Relaxed structures: I4/mcm Ir3Si(101) on I4/mcm CoSn2(110)

1 cell of Ir3Si(101) on 1 of CoSn2(110), with [1-1-1] along [1-1-1]; the film is strained by +0.9% and −4.2% in the plane and +2.2% along its normal. The learned potential PET-MAD placed the film on the substrate, for up to three pairs of terminations. DFT then relaxed up to 6 Å on each side of the interface, with the rest of the substrate held and the rest of the film rigid, and the same atoms of each slab alone.

The interface (6 Co, 18 Ir, 6 Si and 12 Sn atoms), relaxed in r2SCAN+rVV10:
42
Lattice="5.207 0 0 -2.3907 4.6258 0 0 0 40.32" pbc="T T F"
Sn 1.375 2.332 7.038
Sn -0.985 3.772 7.921
Co 0.718 1.159 9.314
Co 2.114 3.458 9.311
Sn 3.337 1.143 9.614
Sn 0.748 2.715 11.348
Sn -1.736 4.226 11.375
Sn 3.308 1.156 12.811
Co 0.704 1.156 13.552
Co 2.112 3.469 13.552
Sn -0.491 3.469 14.293
Sn 4.546 0.396 15.764
Sn 2.069 1.911 15.769
Sn -0.517 3.423 17.642
Co 0.709 1.12 17.793
Co 2.085 3.459 17.802
Sn 4.643 0.302 19.817
Sn 1.998 1.94 19.779
Ir 3.426 1.38 21.843
Ir 0.82 0.863 22.071
Si -0.585 3.346 22.163
Ir 1.778 3.43 22.265
Ir 2.554 0.085 24.076
Si 4.882 0.226 24.171
Ir 3.548 2.631 24.31
Ir 0.954 2.199 24.619
Ir -1.469 4.623 26.232
Si 2.231 1.975 26.62
Ir 1.132 4.196 26.59
Ir -0.645 2.086 26.798
Ir 2.909 3.361 28.532
Ir 1.141 1.274 28.718
Si 0.035 3.501 28.699
Ir 3.755 0.848 29.081
Ir 1.309 3.215 30.704
Ir -1.298 2.787 31.001
Si -0.197 0.569 31.136
Ir 2.145 0.72 31.21
Ir 0.45 1.998 33.009
Si 2.83 2.047 33.224
Ir 1.471 4.53 33.169
Ir -1.188 4.07 33.326

The slab of I4/mcm CoSn2(110) alone (6 Co and 12 Sn atoms), relaxed in r2SCAN+rVV10:
18
Lattice="5.207 0 0 -2.3907 4.6258 0 0 0 26.88" pbc="T T F"
Sn 1.375 2.332 6.929
Sn -0.985 3.772 7.812
Co 0.718 1.159 9.205
Co 2.114 3.458 9.203
Sn 3.337 1.143 9.505
Sn 0.748 2.715 11.239
Sn -1.736 4.226 11.267
Sn 3.308 1.156 12.703
Co 0.704 1.156 13.443
Co 2.112 3.469 13.443
Sn -0.491 3.469 14.184
Sn 4.549 0.4 15.653
Sn 2.052 1.921 15.68
Sn -0.519 3.485 17.495
Co 0.694 1.166 17.72
Co 2.098 3.474 17.72
Sn 3.903 0.793 19.221
Sn 1.525 2.241 19.971

The strained slab of I4/mcm Ir3Si(101) alone (18 Ir and 6 Si atoms), relaxed in r2SCAN+rVV10:
24
Lattice="5.207 0 0 -2.3907 4.6258 0 0 0 25.6" pbc="T T F"
Ir 3.424 1.395 7.102
Si -0.583 3.446 7.166
Ir 0.753 0.945 7.276
Ir 1.814 3.446 7.458
Ir 2.539 0.074 9.205
Si 4.881 0.216 9.345
Ir 3.598 2.627 9.418
Ir 0.987 2.2 9.757
Ir -1.467 4.604 11.368
Ir 1.139 4.182 11.709
Si 2.247 1.955 11.762
Ir -0.637 2.072 11.934
Ir 2.916 3.347 13.668
Si 0.043 3.488 13.835
Ir 1.149 1.26 13.854
Ir 3.762 0.835 14.216
Ir 1.317 3.201 15.84
Ir -1.291 2.774 16.136
Si -0.19 0.556 16.272
Ir 2.152 0.706 16.346
Ir 0.458 1.984 18.145
Ir 1.479 4.517 18.305
Si 2.838 2.033 18.36
Ir -1.181 4.056 18.462

The interface (6 Co, 18 Ir, 6 Si and 12 Sn atoms), relaxed in r2SCAN+rVV10:
42
Lattice="5.207 0 0 -2.3907 4.6258 0 0 0 38.4" pbc="T T F"
Sn 3.301 1.159 6.574
Co 0.698 1.153 7.518
Co 2.113 3.47 7.518
Sn -0.491 3.47 7.835
Sn 4.568 0.388 9.578
Sn 2.042 1.925 9.576
Sn -0.492 3.47 10.945
Co 0.704 1.156 11.755
Co 2.112 3.469 11.755
Sn 3.308 1.156 12.495
Sn 0.778 2.697 13.966
Sn -1.76 4.241 13.965
Sn 3.294 1.14 15.448
Co 0.684 1.155 16.182
Co 2.112 3.458 16.217
Sn -0.515 3.441 16.871
Sn 4.651 0.257 18.384
Sn 1.92 1.946 18.374
Ir 3.409 1.335 20.389
Ir 0.799 0.814 20.627
Si -0.6 3.303 20.718
Ir 1.763 3.378 20.827
Ir 2.535 0.04 22.629
Si 4.86 0.175 22.739
Ir 3.534 2.582 22.859
Ir 0.939 2.145 23.178
Ir -1.485 4.567 24.788
Ir 1.117 4.145 25.14
Si 2.213 1.921 25.181
Ir -0.662 2.035 25.353
Ir 2.892 3.31 27.087
Ir 1.124 1.223 27.274
Si 0.018 3.451 27.254
Ir 3.737 0.797 27.636
Ir 1.292 3.164 29.259
Ir -1.315 2.737 29.556
Si -0.215 0.519 29.692
Ir 2.128 0.669 29.765
Ir 0.433 1.947 31.564
Ir 1.454 4.479 31.724
Si 2.813 1.996 31.779
Ir -1.206 4.019 31.881

The slab of I4/mcm CoSn2(110) alone (6 Co and 12 Sn atoms), relaxed in r2SCAN+rVV10:
18
Lattice="5.207 0 0 -2.3907 4.6258 0 0 0 25.6" pbc="T T F"
Sn 3.301 1.159 6.882
Co 0.698 1.153 7.827
Co 2.113 3.47 7.826
Sn -0.491 3.47 8.144
Sn 4.568 0.388 9.886
Sn 2.042 1.925 9.884
Sn -0.492 3.47 11.254
Co 0.704 1.156 12.063
Co 2.112 3.469 12.063
Sn 3.308 1.156 12.804
Sn 0.769 2.702 14.287
Sn -1.752 4.237 14.287
Sn 3.307 1.156 15.875
Co 0.703 1.157 16.46
Co 2.111 3.469 16.459
Sn -0.492 3.469 17.334
Sn 4.609 0.363 18.793
Sn 2.004 1.95 18.793

The interface (6 Co, 18 Ir, 6 Si and 12 Sn atoms), relaxed in r2SCAN+rVV10:
42
Lattice="5.207 0 0 -2.3907 4.6258 0 0 0 38.4" pbc="T T F"
Sn 4.624 0.359 6.754
Sn 1.994 1.96 6.757
Sn -0.49 3.47 8.171
Co 0.706 1.159 9.064
Co 2.113 3.472 9.067
Sn 3.307 1.158 9.691
Sn 0.759 2.707 11.208
Sn -1.747 4.233 11.208
Sn 3.308 1.156 12.678
Co 0.704 1.156 13.419
Co 2.112 3.469 13.419
Sn -0.491 3.474 14.208
Sn 4.59 0.376 15.619
Sn 2.018 1.933 15.608
Sn -0.519 3.437 17.309
Co 2.103 3.447 17.718
Co 0.655 1.179 18.134
Sn 3.268 1.098 18.401
Ir 1.809 2.611 20.151
Si -2.15 4.572 20.378
Ir -0.737 2.132 20.505
Ir 2.588 0.024 20.709
Ir 0.921 1.254 22.452
Si 3.25 1.431 22.569
Ir 1.958 3.797 22.634
Ir -0.651 3.38 23.004
Ir 4.5 1.151 24.6
Ir 1.899 0.736 24.961
Si 0.615 3.13 24.996
Ir 2.936 3.251 25.169
Ir 1.283 4.526 26.902
Si 0.8 0.041 27.069
Ir -0.485 2.439 27.089
Ir 2.129 2.014 27.451
Ir -0.317 4.381 29.074
Ir 2.283 3.953 29.371
Si 3.384 1.735 29.507
Ir 0.519 1.886 29.58
Ir -1.176 3.163 31.379
Ir 2.236 1.07 31.539
Si 1.204 3.213 31.594
Ir 4.783 0.61 31.697

The slab of I4/mcm CoSn2(110) alone (6 Co and 12 Sn atoms), relaxed in r2SCAN+rVV10:
18
Lattice="5.207 0 0 -2.3907 4.6258 0 0 0 25.6" pbc="T T F"
Sn 4.624 0.359 6.879
Sn 1.994 1.96 6.882
Sn -0.49 3.47 8.296
Co 0.706 1.159 9.189
Co 2.113 3.472 9.191
Sn 3.307 1.158 9.816
Sn 0.759 2.707 11.333
Sn -1.747 4.233 11.333
Sn 3.308 1.156 12.803
Co 0.704 1.156 13.544
Co 2.112 3.469 13.544
Sn -0.492 3.469 14.38
Sn 4.576 0.382 15.739
Sn 2.034 1.93 15.74
Sn -0.494 3.468 17.493
Co 0.7 1.155 17.821
Co 2.11 3.468 17.821
Sn 3.302 1.157 18.755
